Relaxed structures: AgNb3O8

In AgNb3O8, a fraction x of the Ag atoms was replaced by Na. Every composition used one cell of 24 atoms with 2 of these sites, and the atoms and the lattice relaxed.

AgNb3O8 (C2/c), relaxed in r2SCAN:
{"group": "C2/c", "cell": {"a": 9.727, "b": 11.962, "c": 5.179, "beta": 90.9}, "sites": [["Ag", "4e", 0, 0.1501, 0.75], ["Nb", "4e", 0, 0.3355, 0.25], ["Nb", "8f", 0.2483, 0.0901, 0.2438], ["O", "8f", 0.1123, 0.3291, 0.5732], ["O", "8f", 0.1264, 0.4308, 0.0818], ["O", "8f", 0.1269, 0.1998, 0.1419], ["O", "8f", 0.1604, 0.039, 0.5438]]}

NaAgNb6O16 (C2), relaxed in PBEsol:
{"group": "C2", "cell": {"a": 9.656, "b": 11.84, "c": 5.153, "beta": 91.0}, "sites": [["Ag", "2a", 0, 0.8451, 0], ["Na", "2b", 0, 0.1537, 0.5], ["Nb", "2a", 0, 0.3353, 0], ["Nb", "2b", 0, 0.6645, 0.5], ["Nb", "4c", 0.2458, 0.0891, 0.9945], ["Nb", "4c", 0.2485, 0.9118, 0.4943], ["O", "4c", 0.1114, 0.3278, 0.3245], ["O", "4c", 0.1126, 0.6712, 0.8239], ["O", "4c", 0.1238, 0.1993, 0.8844], ["O", "4c", 0.1265, 0.8004, 0.3911], ["O", "4c", 0.1279, 0.5676, 0.3319], ["O", "4c", 0.1285, 0.4322, 0.8328], ["O", "4c", 0.157, 0.9597, 0.7977], ["O", "4c", 0.1585, 0.0417, 0.2986]]}

NaNb3O8 (C2/c), relaxed in r2SCAN:
{"group": "C2/c", "cell": {"a": 9.674, "b": 11.791, "c": 5.149, "beta": 91.65}, "sites": [["Na", "4e", 0, 0.1502, 0.75], ["Nb", "4e", 0, 0.3361, 0.25], ["Nb", "8f", 0.2466, 0.0905, 0.2419], ["O", "8f", 0.1134, 0.3241, 0.5753], ["O", "8f", 0.1234, 0.199, 0.1278], ["O", "8f", 0.1269, 0.4329, 0.0833], ["O", "8f", 0.1575, 0.0404, 0.5396]]}
